Relaxed crystal structures

Sc3Zr5N8 (R-3m), relaxed in r2SCAN:
{"group": "R-3m", "cell": {"a": 6.433, "c": 15.79}, "sites": [["Sc", "9d", 0.5, 0, 0.5], ["Zr", "3a", 0, 0, 0], ["Zr", "3b", 0, 0, 0.5], ["Zr", "9e", 0.5, 0, 0], ["N", "6c", 0, 0, 0.2498], ["N", "18h", 0.1661, 0.8339, 0.084]]}

Sc2Zr2N3 (C2/m), relaxed in r2SCAN:
{"group": "C2/m", "cell": {"a": 10.711, "b": 3.237, "c": 5.571, "beta": 101.11}, "sites": [["Sc", "4i", 0.3734, 0, 0.1184], ["Zr", "4i", 0.1334, 0, 0.3643], ["N", "2a", 0, 0, 0], ["N", "4i", 0.2491, 0, 0.7554]]}

Hf2Zr2N3 (C2/m), relaxed in r2SCAN:
{"group": "C2/m", "cell": {"a": 10.787, "b": 3.247, "c": 5.536, "beta": 102.08}, "sites": [["Hf", "4i", 0.132, 0, 0.3644], ["Zr", "4i", 0.3755, 0, 0.1289], ["N", "2a", 0, 0, 0], ["N", "4i", 0.2506, 0, 0.7487]]}

Zr6N5 (C2/m), relaxed in r2SCAN:
{"group": "C2/m", "cell": {"a": 5.633, "b": 9.739, "c": 5.622, "beta": 109.63}, "sites": [["Zr", "4i", 0.2413, 0, 0.7581], ["Zr", "8j", 0.2449, 0.1727, 0.2466], ["N", "2a", 0, 0, 0], ["N", "4g", 0, 0.334, 0], ["N", "4h", 0, 0.1644, 0.5]]}

Th2Zr2N3 (C2/m), relaxed in r2SCAN:
{"group": "C2/m", "cell": {"a": 11.969, "b": 3.5, "c": 5.986, "beta": 107.1}, "sites": [["Th", "4i", 0.3824, 0, 0.1525], ["Zr", "4i", 0.1461, 0, 0.3508], ["N", "2a", 0, 0, 0], ["N", "4i", 0.251, 0, 0.7339]]}

La2Zr2N3 (C2/m), relaxed in r2SCAN:
{"group": "C2/m", "cell": {"a": 12.359, "b": 3.508, "c": 6.079, "beta": 110.01}, "sites": [["La", "4i", 0.3845, 0, 0.1619], ["Zr", "4i", 0.1471, 0, 0.335], ["N", "2a", 0, 0, 0], ["N", "4i", 0.2559, 0, 0.721]]}
